Relaxed structures from a DFT study of the reaction Si-H* + WF6 → Si-WF5* + HF (ligand exchange on a hydrogen-ended surface) on Si0.5Ge0.5(100)-(2×1), with one H on each dimer atom

They can include metastable forms and reference structures, such as a clean host or a free molecule. Learned potentials proposed many of the starting structures, and made any amorphous part.

A slab (F6Ge28H24Si28W), relaxed in r2SCAN+rVV10 with the first 32 atoms held:
87
Lattice="11.0667 0 0 0 11.0667 0 0 0 27.5" pbc="T T F"
H 3.598 0.842 6.015
H 9.121 0.841 6.005
H 4.704 1.916 6.021
H 10.257 1.954 6.036
H 0.807 3.582 6.037
H 6.372 3.599 6.016
H 1.93 4.685 6.029
H 7.483 4.721 6.046
H 9.133 6.326 6.044
H 3.584 6.371 6
H 4.724 7.489 6.036
H 10.237 7.505 6.044
H 0.831 9.102 6.049
H 6.342 9.119 6.042
H 1.928 10.234 6.016
H 7.467 10.225 6.018
Ge 2.767 0 6.959
Ge 8.3 0 6.959
Si 0 2.767 6.959
Ge 5.533 2.767 6.959
Ge 2.767 5.533 6.959
Si 8.3 5.533 6.959
Si 0 8.3 6.959
Si 5.533 8.3 6.959
Si 1.383 1.383 8.343
Ge 6.917 1.383 8.343
Si 4.15 4.15 8.343
Ge 9.683 4.15 8.343
Si 1.383 6.917 8.343
Si 6.917 6.917 8.343
Ge 4.15 9.683 8.343
Ge 9.683 9.683 8.343
Si 2.725 2.807 9.675
Si 0.05 5.513 9.703
Ge 5.533 5.533 9.721
Ge 2.752 8.278 9.742
Si 8.258 8.305 9.688
Si 5.551 11.047 9.715
Ge 11.063 0.046 9.76
Ge 8.332 2.739 9.787
Ge 4.12 1.384 10.985
Ge 9.666 6.903 10.986
Si 1.367 4.127 11.134
Si 6.933 4.161 11.059
Si 1.393 9.701 11.057
Si 9.713 1.395 11.232
Ge 4.163 6.92 11.221
Ge 6.909 9.669 11.172
Ge 5.538 2.774 12.368
Si 8.28 5.543 12.352
Ge 11.049 8.328 12.367
Si 2.769 11.056 12.352
Si 0.036 2.762 12.578
Ge 2.729 5.492 12.613
Si 5.539 8.307 12.64
Ge 8.341 11.059 12.648
Si 1.459 1.286 13.817
Ge 9.632 4.238 13.844
Si 6.991 6.838 13.838
Si 4.081 9.776 13.834
Ge 6.827 1.439 13.946
Ge 4.225 4.077 13.946
Ge 1.287 6.986 13.926
Si 9.781 9.607 13.928
Si 4.985 0.458 15.113
Ge 3.253 2.181 15.145
Si 6.063 5.082 15.111
Si 10.526 6.045 15.132
Ge 8.799 7.771 15.121
Ge 2.27 8.874 15.123
Si 0.52 10.591 15.073
Ge 7.776 3.335 15.159
H 5.312 0.031 16.503
F 8.306 0.01 16.532
H 5.72 5.498 16.503
H 10.864 5.643 16.528
H 0.204 11.015 16.467
H 2.823 2.522 16.579
H 8.202 3.028 16.602
H 8.357 8.104 16.551
H 2.672 8.534 16.567
W 8.31 0.008 18.384
F 7.002 1.304 18.385
F 9.608 1.312 18.368
F 7.011 9.771 18.375
F 9.616 9.775 18.373
F 8.319 0.004 20.223

A slab (F6Ge28H24Si28W), relaxed in r2SCAN+rVV10 with the first 32 atoms held:
87
Lattice="11.0667 0 0 0 11.0667 0 0 0 27.5" pbc="T T F"
H 3.598 0.842 6.015
H 9.121 0.841 6.005
H 4.704 1.916 6.021
H 10.257 1.954 6.036
H 0.807 3.582 6.037
H 6.372 3.599 6.016
H 1.93 4.685 6.029
H 7.483 4.721 6.046
H 9.133 6.326 6.044
H 3.584 6.371 6
H 4.724 7.489 6.036
H 10.237 7.505 6.044
H 0.831 9.102 6.049
H 6.342 9.119 6.042
H 1.928 10.234 6.016
H 7.467 10.225 6.018
Ge 2.767 0 6.959
Ge 8.3 0 6.959
Si 0 2.767 6.959
Ge 5.533 2.767 6.959
Ge 2.767 5.533 6.959
Si 8.3 5.533 6.959
Si 0 8.3 6.959
Si 5.533 8.3 6.959
Si 1.383 1.383 8.343
Ge 6.917 1.383 8.343
Si 4.15 4.15 8.343
Ge 9.683 4.15 8.343
Si 1.383 6.917 8.343
Si 6.917 6.917 8.343
Ge 4.15 9.683 8.343
Ge 9.683 9.683 8.343
Si 2.725 2.808 9.675
Si 0.052 5.512 9.703
Ge 5.532 5.534 9.721
Ge 2.754 8.277 9.742
Si 8.259 8.303 9.688
Si 5.55 11.047 9.715
Ge 11.064 0.045 9.76
Ge 8.332 2.74 9.787
Ge 4.119 1.386 10.985
Ge 9.668 6.9 10.986
Si 1.37 4.13 11.138
Si 6.931 4.163 11.06
Si 1.395 9.7 11.055
Si 9.715 1.398 11.229
Ge 4.16 6.917 11.223
Ge 6.906 9.666 11.17
Ge 5.533 2.777 12.368
Si 8.28 5.543 12.353
Ge 11.054 8.324 12.365
Si 2.769 11.056 12.351
Si 0.038 2.765 12.579
Ge 2.729 5.492 12.626
Si 5.536 8.304 12.64
Ge 8.34 11.059 12.636
Si 1.46 1.286 13.816
Ge 9.632 4.237 13.847
Si 6.991 6.838 13.838
Si 4.08 9.776 13.832
Ge 6.828 1.438 13.934
Ge 1.285 6.988 13.937
Si 9.781 9.608 13.912
Ge 4.227 4.077 13.96
Si 4.995 0.451 15.11
Ge 3.257 2.169 15.145
Si 6.076 5.077 15.113
Si 10.514 6.052 15.134
Ge 8.794 7.785 15.119
Ge 2.265 8.885 15.124
Si 0.508 10.596 15.071
Ge 7.78 3.323 15.16
H 5.346 0.032 16.499
F 2.751 5.545 16.509
H 5.759 5.506 16.505
H 10.827 5.642 16.532
H 8.367 8.153 16.547
H 0.165 11.013 16.462
H 2.811 2.479 16.581
H 8.189 2.984 16.603
H 2.68 8.572 16.569
F 1.489 4.196 18.335
F 4.098 4.252 18.332
W 2.765 5.522 18.36
F 1.435 6.796 18.378
F 4.037 6.853 18.357
F 2.779 5.495 20.199

A slab (F6Ge28H24Si28W), relaxed in r2SCAN+rVV10 with the first 32 atoms held:
87
Lattice="11.0667 0 0 0 11.0667 0 0 0 27.5" pbc="T T F"
H 3.598 0.842 6.015
H 9.121 0.841 6.005
H 4.704 1.916 6.021
H 10.257 1.954 6.036
H 0.807 3.582 6.037
H 6.372 3.599 6.016
H 1.93 4.685 6.029
H 7.483 4.721 6.046
H 9.133 6.326 6.044
H 3.584 6.371 6
H 4.724 7.489 6.036
H 10.237 7.505 6.044
H 0.831 9.102 6.049
H 6.342 9.119 6.042
H 1.928 10.234 6.016
H 7.467 10.225 6.018
Ge 2.767 0 6.959
Ge 8.3 0 6.959
Si 0 2.767 6.959
Ge 5.533 2.767 6.959
Ge 2.767 5.533 6.959
Si 8.3 5.533 6.959
Si 0 8.3 6.959
Si 5.533 8.3 6.959
Si 1.383 1.383 8.343
Ge 6.917 1.383 8.343
Si 4.15 4.15 8.343
Ge 9.683 4.15 8.343
Si 1.383 6.917 8.343
Si 6.917 6.917 8.343
Ge 4.15 9.683 8.343
Ge 9.683 9.683 8.343
Si 2.725 2.808 9.675
Si 0.051 5.514 9.704
Ge 5.532 5.534 9.721
Ge 2.752 8.278 9.742
Si 8.259 8.303 9.689
Si 5.552 11.046 9.714
Ge 11.065 0.045 9.761
Ge 8.333 2.739 9.786
Ge 4.121 1.384 10.981
Ge 9.667 6.902 10.989
Si 1.368 4.13 11.136
Si 6.933 4.161 11.056
Si 1.394 9.7 11.058
Si 9.715 1.397 11.23
Ge 4.16 6.92 11.221
Ge 6.907 9.666 11.17
Ge 5.535 2.775 12.364
Si 8.281 5.539 12.352
Ge 11.05 8.327 12.372
Si 2.774 11.056 12.351
Si 0.037 2.766 12.578
Ge 2.726 5.495 12.621
Si 5.536 8.305 12.64
Ge 8.341 11.058 12.64
Si 1.464 1.289 13.809
Si 6.988 6.832 13.831
Si 4.082 9.776 13.838
Ge 6.828 1.439 13.932
Ge 4.226 4.075 13.947
Ge 9.632 4.239 13.851
Ge 1.283 6.989 13.939
Si 9.778 9.61 13.926
Si 4.995 0.456 15.113
Ge 3.257 2.176 15.144
Si 6.067 5.076 15.111
Si 10.518 6.05 15.142
Ge 8.787 7.775 15.116
Ge 2.266 8.883 15.131
Si 0.517 10.602 15.066
Ge 7.778 3.323 15.161
H 0.193 11.062 16.445
H 5.352 0.043 16.502
H 5.724 5.495 16.502
H 10.849 5.642 16.538
H 8.309 8.125 16.53
H 2.823 2.517 16.577
H 8.187 2.977 16.602
H 2.674 8.55 16.574
F 10.923 8.475 17.707
F 9.129 10.336 18.007
F 0.413 10.597 19.11
F 8.834 8.04 19.203
W 10.151 9.325 19.157
F 0.108 8.306 20.296
F 9.377 10.177 20.59

A slab (F6Ge28H24Si28W), relaxed in r2SCAN+rVV10 with the first 32 atoms held:
87
Lattice="11.0667 0 0 0 11.0667 0 0 0 27.5" pbc="T T F"
H 3.598 0.842 6.015
H 9.121 0.841 6.006
H 4.704 1.916 6.021
H 10.257 1.954 6.036
H 0.807 3.582 6.037
H 6.372 3.599 6.017
H 1.93 4.685 6.029
H 7.483 4.721 6.046
H 9.133 6.326 6.044
H 3.584 6.371 6
H 4.724 7.488 6.036
H 10.237 7.505 6.044
H 0.831 9.102 6.049
H 6.342 9.119 6.042
H 1.928 10.234 6.017
H 7.467 10.225 6.018
Ge 2.767 0 6.959
Ge 8.3 0 6.959
Si 0 2.767 6.959
Ge 5.533 2.767 6.959
Ge 2.767 5.533 6.959
Si 8.3 5.533 6.959
Si 0 8.3 6.959
Si 5.533 8.3 6.959
Si 1.383 1.383 8.343
Ge 6.917 1.383 8.343
Si 4.15 4.15 8.343
Ge 9.683 4.15 8.343
Si 1.383 6.917 8.343
Si 6.917 6.917 8.343
Ge 4.15 9.683 8.343
Ge 9.683 9.683 8.343
Si 2.725 2.808 9.675
Si 0.051 5.512 9.703
Ge 5.532 5.534 9.721
Ge 2.753 8.276 9.742
Si 8.259 8.303 9.689
Si 5.55 11.047 9.715
Ge 11.064 0.045 9.76
Ge 8.332 2.74 9.787
Ge 4.119 1.386 10.985
Ge 9.667 6.9 10.987
Si 1.37 4.13 11.138
Si 6.931 4.163 11.06
Si 1.395 9.699 11.056
Si 9.715 1.399 11.23
Ge 4.161 6.917 11.224
Ge 6.906 9.666 11.17
Ge 5.534 2.776 12.368
Si 8.281 5.543 12.354
Ge 11.054 8.323 12.366
Si 2.769 11.056 12.352
Si 0.037 2.765 12.579
Ge 2.729 5.492 12.626
Si 5.537 8.304 12.64
Ge 8.341 11.059 12.636
Si 1.459 1.286 13.817
Ge 9.632 4.238 13.848
Si 6.991 6.838 13.84
Si 4.081 9.776 13.834
Ge 6.829 1.437 13.934
Ge 1.285 6.987 13.94
Si 9.782 9.607 13.913
Ge 4.227 4.076 13.96
Si 4.995 0.452 15.112
Ge 3.258 2.169 15.146
Si 6.075 5.076 15.114
Si 10.515 6.051 15.135
Ge 8.794 7.784 15.121
Ge 2.265 8.885 15.125
Si 0.508 10.596 15.072
Ge 7.782 3.322 15.161
H 5.345 0.035 16.501
F 2.75 5.535 16.511
H 5.758 5.503 16.506
H 10.828 5.64 16.533
H 8.366 8.153 16.549
H 0.164 11.011 16.463
H 2.815 2.482 16.582
H 8.192 2.983 16.602
H 2.678 8.574 16.57
F 4.085 4.235 18.331
F 4.076 6.84 18.331
F 1.481 4.23 18.367
W 2.779 5.534 18.362
F 1.474 6.834 18.384
F 2.81 5.531 20.201

A slab (F5Ge28H23Si28W), relaxed in r2SCAN+rVV10 with the first 32 atoms held:
85
Lattice="11.0667 0 0 0 11.0667 0 0 0 27.5" pbc="T T F"
H 3.598 0.842 6.015
H 9.121 0.841 6.005
H 4.704 1.916 6.021
H 10.257 1.954 6.036
H 0.807 3.582 6.037
H 6.372 3.599 6.017
H 1.93 4.685 6.029
H 7.483 4.721 6.046
H 9.133 6.326 6.044
H 3.584 6.371 6
H 4.724 7.489 6.036
H 10.237 7.505 6.044
H 0.831 9.102 6.049
H 6.342 9.119 6.042
H 1.928 10.234 6.017
H 7.467 10.225 6.018
Ge 2.767 0 6.959
Ge 8.3 0 6.959
Si 0 2.767 6.959
Ge 5.533 2.767 6.959
Ge 2.767 5.533 6.959
Si 8.3 5.533 6.959
Si 0 8.3 6.959
Si 5.533 8.3 6.959
Si 1.383 1.383 8.343
Ge 6.917 1.383 8.343
Si 4.15 4.15 8.343
Ge 9.683 4.15 8.343
Si 1.383 6.917 8.343
Si 6.917 6.917 8.343
Ge 4.15 9.683 8.343
Ge 9.683 9.683 8.343
Si 2.724 2.805 9.675
Si 0.051 5.511 9.701
Ge 5.534 5.534 9.722
Ge 2.753 8.279 9.741
Si 8.259 8.304 9.689
Si 5.551 11.046 9.712
Ge 11.063 0.047 9.763
Ge 8.334 2.74 9.785
Ge 4.123 1.385 10.982
Ge 9.66 6.893 10.984
Si 1.361 4.124 11.134
Si 6.937 4.161 11.058
Si 1.398 9.704 11.058
Si 9.715 1.401 11.233
Ge 4.16 6.922 11.22
Ge 6.908 9.67 11.169
Ge 5.543 2.77 12.361
Si 8.282 5.537 12.36
Ge 11.061 8.314 12.358
Si 2.775 11.058 12.357
Ge 8.337 0.004 12.644
Si 0.026 2.77 12.591
Ge 2.726 5.486 12.605
Si 5.54 8.309 12.636
Si 1.47 1.303 13.817
Si 6.988 6.84 13.831
Si 4.092 9.78 13.84
Ge 4.224 4.072 13.926
Ge 9.621 4.237 13.875
Ge 1.276 6.964 13.927
Si 9.763 9.591 13.902
Ge 6.825 1.443 13.951
Si 0.559 10.552 15.008
Si 4.991 0.46 15.128
Si 6.046 5.089 15.098
Ge 8.783 7.779 15.13
Ge 2.292 8.835 15.112
Ge 3.264 2.191 15.153
Ge 7.752 3.34 15.177
Si 10.512 6.052 15.155
H 5.342 0.042 16.515
H 5.689 5.509 16.484
H 10.863 5.661 16.549
H 8.315 8.161 16.536
F 10.406 1.753 16.598
H 2.852 2.587 16.573
H 8.112 3.026 16.633
H 2.654 8.537 16.574
F 8.848 11.056 17.201
W 10.695 0.073 17.335
F 10.679 9.26 17.263
F 1.318 0.766 17.674
F 10.795 10.742 19.151

A slab (F5Ge28H23Si28W), relaxed in r2SCAN+rVV10 with the first 32 atoms held:
85
Lattice="11.0667 0 0 0 11.0667 0 0 0 27.5" pbc="T T F"
H 3.598 0.842 6.015
H 9.121 0.841 6.005
H 4.704 1.916 6.021
H 10.257 1.954 6.036
H 0.807 3.582 6.037
H 6.372 3.599 6.017
H 1.93 4.685 6.029
H 7.483 4.721 6.046
H 9.133 6.326 6.044
H 3.584 6.371 6
H 4.724 7.489 6.036
H 10.237 7.505 6.044
H 0.831 9.102 6.049
H 6.342 9.119 6.042
H 1.928 10.234 6.017
H 7.467 10.225 6.018
Ge 2.767 0 6.959
Ge 8.3 0 6.959
Si 0 2.767 6.959
Ge 5.533 2.767 6.959
Ge 2.767 5.533 6.959
Si 8.3 5.533 6.959
Si 0 8.3 6.959
Si 5.533 8.3 6.959
Si 1.383 1.383 8.343
Ge 6.917 1.383 8.343
Si 4.15 4.15 8.343
Ge 9.683 4.15 8.343
Si 1.383 6.917 8.343
Si 6.917 6.917 8.343
Ge 4.15 9.683 8.343
Ge 9.683 9.683 8.343
Si 2.724 2.806 9.675
Si 0.05 5.513 9.7
Ge 5.534 5.532 9.723
Ge 2.754 8.276 9.741
Si 8.259 8.305 9.689
Si 5.553 11.047 9.71
Ge 11.063 0.047 9.763
Ge 8.33 2.742 9.787
Ge 4.129 1.387 10.979
Ge 9.659 6.895 10.985
Si 1.359 4.125 11.132
Si 6.933 4.162 11.064
Si 1.398 9.702 11.054
Si 9.712 1.401 11.232
Ge 4.162 6.919 11.223
Ge 6.909 9.673 11.17
Si 2.788 11.051 12.343
Ge 5.54 2.771 12.372
Si 8.281 5.539 12.363
Ge 11.062 8.314 12.36
Ge 8.332 0.009 12.648
Si 0.021 2.773 12.584
Ge 2.724 5.483 12.607
Si 5.544 8.309 12.636
Si 1.477 1.301 13.782
Si 6.988 6.842 13.835
Si 4.095 9.776 13.837
Ge 4.216 4.073 13.94
Ge 9.616 4.236 13.877
Ge 1.281 6.965 13.927
Si 9.76 9.593 13.898
Ge 6.826 1.45 13.964
Si 0.571 10.558 14.969
Si 4.991 0.454 15.129
Ge 3.254 2.174 15.15
Si 6.04 5.096 15.105
Ge 8.79 7.776 15.132
Ge 2.295 8.836 15.114
Ge 7.749 3.35 15.19
Si 10.518 6.048 15.151
F 10.091 1.49 15.898
H 5.332 0.036 16.518
H 5.681 5.525 16.488
H 10.868 5.658 16.547
H 8.342 8.162 16.545
H 2.795 2.522 16.573
H 8.109 3.054 16.649
H 2.656 8.539 16.575
W 10.6 0.208 17.193
F 8.772 10.955 17.282
F 10.646 9.469 17.613
F 1.263 0.142 17.868
F 10.563 1.741 18.245

A slab (F5Ge28H23Si28W), relaxed in r2SCAN+rVV10 with the first 32 atoms held:
85
Lattice="11.0667 0 0 0 11.0667 0 0 0 27.5" pbc="T T F"
H 3.598 0.842 6.015
H 9.121 0.841 6.005
H 4.704 1.916 6.021
H 10.257 1.954 6.036
H 0.807 3.582 6.037
H 6.372 3.599 6.017
H 1.93 4.685 6.029
H 7.483 4.721 6.046
H 9.133 6.326 6.044
H 3.584 6.371 6
H 4.724 7.489 6.036
H 10.237 7.505 6.044
H 0.831 9.102 6.049
H 6.342 9.119 6.042
H 1.928 10.234 6.017
H 7.467 10.225 6.018
Ge 2.767 0 6.959
Ge 8.3 0 6.959
Si 0 2.767 6.959
Ge 5.533 2.767 6.959
Ge 2.767 5.533 6.959
Si 8.3 5.533 6.959
Si 0 8.3 6.959
Si 5.533 8.3 6.959
Si 1.383 1.383 8.343
Ge 6.917 1.383 8.343
Si 4.15 4.15 8.343
Ge 9.683 4.15 8.343
Si 1.383 6.917 8.343
Si 6.917 6.917 8.343
Ge 4.15 9.683 8.343
Ge 9.683 9.683 8.343
Si 2.725 2.804 9.675
Si 0.051 5.511 9.705
Ge 5.535 5.533 9.718
Ge 2.754 8.277 9.743
Si 8.256 8.303 9.688
Si 5.548 11.047 9.717
Ge 11.065 0.05 9.756
Ge 8.334 2.742 9.788
Ge 4.116 1.383 10.99
Ge 9.662 6.899 10.985
Si 1.399 9.712 11.049
Si 1.369 4.123 11.136
Si 6.93 4.16 11.061
Si 9.721 1.401 11.23
Ge 4.162 6.912 11.219
Ge 6.905 9.665 11.171
Ge 11.042 8.346 12.345
Ge 5.527 2.779 12.369
Si 8.27 5.55 12.359
Si 2.766 11.058 12.364
Si 0.052 2.756 12.59
Ge 2.741 5.473 12.616
Si 5.53 8.3 12.638
Ge 8.342 11.065 12.629
Si 1.469 1.284 13.849
Ge 9.615 4.213 13.842
Si 6.975 6.835 13.85
Si 4.078 9.765 13.836
Ge 6.83 1.437 13.919
Ge 1.302 7.006 13.876
Si 9.781 9.622 13.91
Ge 4.223 4.061 13.974
Si 10.504 6.103 15.038
Si 5.013 0.436 15.103
Si 6.063 5.073 15.13
Ge 8.77 7.812 15.115
Ge 2.26 8.872 15.13
Si 0.507 10.59 15.088
Ge 3.28 2.15 15.175
Ge 7.765 3.312 15.172
F 1.327 4.443 16.001
H 5.384 0.011 16.484
H 5.726 5.489 16.522
H 0.157 10.993 16.481
H 2.897 2.441 16.628
H 8.184 2.942 16.599
H 8.386 8.149 16.56
H 2.656 8.492 16.563
W 0.131 5.128 17.295
F 10.829 3.331 17.568
F 9.396 5.252 17.716
F 0.105 6.894 17.872
F 1.71 5.148 18.276

A slab (F5Ge28H23Si28W), relaxed in r2SCAN+rVV10 with the first 32 atoms held:
85
Lattice="11.0667 0 0 0 11.0667 0 0 0 27.5" pbc="T T F"
H 3.598 0.842 6.015
H 9.121 0.841 6.006
H 4.704 1.916 6.021
H 10.257 1.954 6.036
H 0.807 3.582 6.037
H 6.372 3.599 6.017
H 1.93 4.685 6.029
H 7.483 4.721 6.046
H 9.133 6.326 6.044
H 3.584 6.371 6
H 4.724 7.488 6.036
H 10.237 7.505 6.044
H 0.831 9.102 6.049
H 6.342 9.119 6.042
H 1.928 10.234 6.017
H 7.467 10.225 6.018
Ge 2.767 0 6.959
Ge 8.3 0 6.959
Si 0 2.767 6.959
Ge 5.533 2.767 6.959
Ge 2.767 5.533 6.959
Si 8.3 5.533 6.959
Si 0 8.3 6.959
Si 5.533 8.3 6.959
Si 1.383 1.383 8.343
Ge 6.917 1.383 8.343
Si 4.15 4.15 8.343
Ge 9.683 4.15 8.343
Si 1.383 6.917 8.343
Si 6.917 6.917 8.343
Ge 4.15 9.683 8.343
Ge 9.683 9.683 8.343
Si 2.725 2.809 9.676
Si 0.054 5.513 9.699
Ge 5.532 5.534 9.723
Ge 2.751 8.279 9.742
Si 8.257 8.302 9.689
Si 5.549 11.047 9.713
Ge 11.065 0.044 9.763
Ge 8.333 2.738 9.786
Ge 4.113 1.379 10.986
Ge 9.676 6.904 10.98
Si 1.369 4.133 11.136
Si 6.937 4.164 11.058
Si 1.395 9.7 11.061
Si 9.714 1.397 11.231
Ge 4.16 6.922 11.223
Ge 6.897 9.663 11.167
Si 8.299 5.538 12.344
Ge 5.55 2.762 12.362
Ge 11.056 8.321 12.371
Si 2.77 11.051 12.362
Si 0.041 2.767 12.575
Ge 2.719 5.511 12.625
Si 5.523 8.313 12.646
Ge 8.334 11.049 12.63
Si 1.455 1.289 13.811
Si 7.007 6.85 13.804
Ge 6.823 1.416 13.938
Ge 4.202 4.057 13.932
Ge 9.645 4.239 13.851
Si 9.77 9.604 13.908
Si 4.066 9.772 13.863
Ge 1.284 6.999 13.958
Si 6.126 5.048 15.021
Si 4.986 0.454 15.131
Ge 8.794 7.777 15.126
Si 0.485 10.61 15.064
Ge 3.245 2.169 15.157
Ge 7.806 3.285 15.153
Si 10.522 6.048 15.153
Ge 2.236 8.903 15.155
F 4.589 7.059 15.939
H 0.128 11.04 16.448
H 5.346 0.048 16.519
H 10.852 5.644 16.549
H 8.336 8.148 16.544
H 2.791 2.53 16.574
H 8.182 2.983 16.61
H 2.583 8.609 16.616
F 3.163 5.41 17.186
W 4.996 5.717 17.209
F 5.011 3.903 17.594
F 6.684 5.634 17.978
F 4.887 7.206 18.319

A slab (F5Ge28H23Si28W), relaxed in r2SCAN+rVV10 with the first 32 atoms held:
85
Lattice="11.0667 0 0 0 11.0667 0 0 0 27.5" pbc="T T F"
H 3.598 0.842 6.015
H 9.121 0.841 6.005
H 4.704 1.916 6.021
H 10.257 1.954 6.036
H 0.807 3.582 6.037
H 6.372 3.599 6.017
H 1.93 4.685 6.029
H 7.483 4.721 6.046
H 9.133 6.326 6.044
H 3.584 6.371 6
H 4.724 7.489 6.036
H 10.237 7.505 6.044
H 0.831 9.102 6.049
H 6.342 9.119 6.042
H 1.928 10.234 6.017
H 7.467 10.225 6.018
Ge 2.767 0 6.959
Ge 8.3 0 6.959
Si 0 2.767 6.959
Ge 5.533 2.767 6.959
Ge 2.767 5.533 6.959
Si 8.3 5.533 6.959
Si 0 8.3 6.959
Si 5.533 8.3 6.959
Si 1.383 1.383 8.343
Ge 6.917 1.383 8.343
Si 4.15 4.15 8.343
Ge 9.683 4.15 8.343
Si 1.383 6.917 8.343
Si 6.917 6.917 8.343
Ge 4.15 9.683 8.343
Ge 9.683 9.683 8.343
Si 2.727 2.806 9.675
Si 0.052 5.512 9.705
Ge 5.53 5.533 9.716
Ge 2.754 8.276 9.744
Si 8.258 8.306 9.687
Si 5.549 11.048 9.717
Ge 11.065 0.044 9.758
Ge 8.334 2.741 9.788
Ge 4.119 1.386 10.99
Ge 9.662 6.9 10.984
Si 1.371 4.125 11.137
Si 6.923 4.161 11.053
Si 1.401 9.706 11.056
Si 9.723 1.399 11.227
Ge 4.162 6.914 11.222
Ge 6.908 9.667 11.171
Si 8.26 5.551 12.343
Ge 5.533 2.779 12.373
Ge 11.04 8.336 12.36
Si 2.766 11.063 12.362
Ge 8.346 0 12.632
Si 0.052 2.755 12.583
Ge 2.74 5.473 12.625
Si 5.533 8.304 12.636
Si 1.472 1.29 13.848
Ge 9.613 4.223 13.805
Si 6.978 6.839 13.845
Si 4.084 9.774 13.827
Ge 6.84 1.442 13.929
Ge 1.313 7.003 13.91
Si 9.786 9.625 13.918
Ge 4.23 4.064 13.977
Si 10.471 6.07 15.038
Si 5.018 0.44 15.104
Si 6.068 5.081 15.131
Ge 8.774 7.815 15.116
Ge 2.277 8.885 15.135
Si 0.516 10.593 15.09
Ge 3.285 2.155 15.176
Ge 7.782 3.331 15.165
F 0.965 4.082 15.983
H 5.381 0.009 16.485
H 5.732 5.497 16.522
H 0.166 10.997 16.482
H 2.908 2.451 16.63
H 8.227 2.989 16.596
H 8.384 8.143 16.562
H 2.703 8.528 16.562
W 0.5 5.407 17.247
F 2.328 5.739 17.275
F 0.45 7.221 17.625
F 9.855 5.472 17.967
F 0.591 3.915 18.356
